Relaxed surfaces of TiTaC2 (R-3m)

Miller indices refer to the conventional cell with roughly a = 3.1 Å, c = 15.2 Å. A slab's termination, or an adsorbate's site, needn't be the most stable one. Unless it was free, the lattice is the bulk crystal's, which may come from another functional.

A (10-14) slab (8 C, 4 Ta and 4 Ti atoms), relaxed in r2SCAN:
16
Lattice="3.1142 0 0 0 6.2156 0 0 0 21.5175" pbc="T T F"
C 0 3.108 7.426
C 0 6.21 7.434
Ta 1.557 1.539 7.571
Ti 1.557 4.668 7.568
C 1.557 1.536 9.625
C 1.557 4.686 9.618
Ta 0 3.127 9.695
Ti 0 6.2 9.703
Ti 1.557 1.576 11.815
Ta 1.557 4.649 11.822
C 0 0.024 11.892
C 0 3.09 11.899
Ta 0 0.022 13.946
Ti 0 3.108 13.95
C 1.557 1.566 14.084
C 1.557 4.667 14.092

A (10-14) slab with H added as an adsorbate (16 C, 1 H, 8 Ta and 8 Ti atoms), relaxed in r2SCAN with the first 16 atoms held:
33
Lattice="-6.2284 0 0 -3.1142 -6.2156 0 0 0 21.5175" pbc="T T F"
C -6.228 -3.107 6.176
C -3.114 -3.107 6.176
C -6.228 -0.006 6.184
C -3.114 -0.006 6.184
Ta -7.785 -4.677 6.321
Ta -4.671 -4.677 6.321
Ti -4.671 -1.548 6.318
Ti -1.557 -1.548 6.318
C -7.785 -4.679 8.375
C -4.671 -4.679 8.375
Ta -6.228 -3.089 8.445
Ta -3.114 -3.089 8.445
C -4.671 -1.529 8.368
C -1.557 -1.529 8.368
Ti -6.228 -0.015 8.453
Ti -3.114 -0.015 8.453
Ti -7.785 -4.638 10.546
Ti -4.671 -4.648 10.542
C -6.228 -6.191 10.632
C -3.114 -6.191 10.632
C -6.228 -3.125 10.638
C -3.115 -3.125 10.638
Ta -4.671 -1.56 10.564
Ta -1.557 -1.576 10.566
Ta -6.254 -6.161 12.675
Ta -3.089 -6.161 12.675
Ti -6.184 -3.125 12.669
Ti -3.158 -3.125 12.669
C -7.785 -4.646 12.845
C -4.671 -4.623 12.813
C -4.671 -1.538 12.838
C -1.557 -1.509 12.927
H -1.557 -2.128 13.867
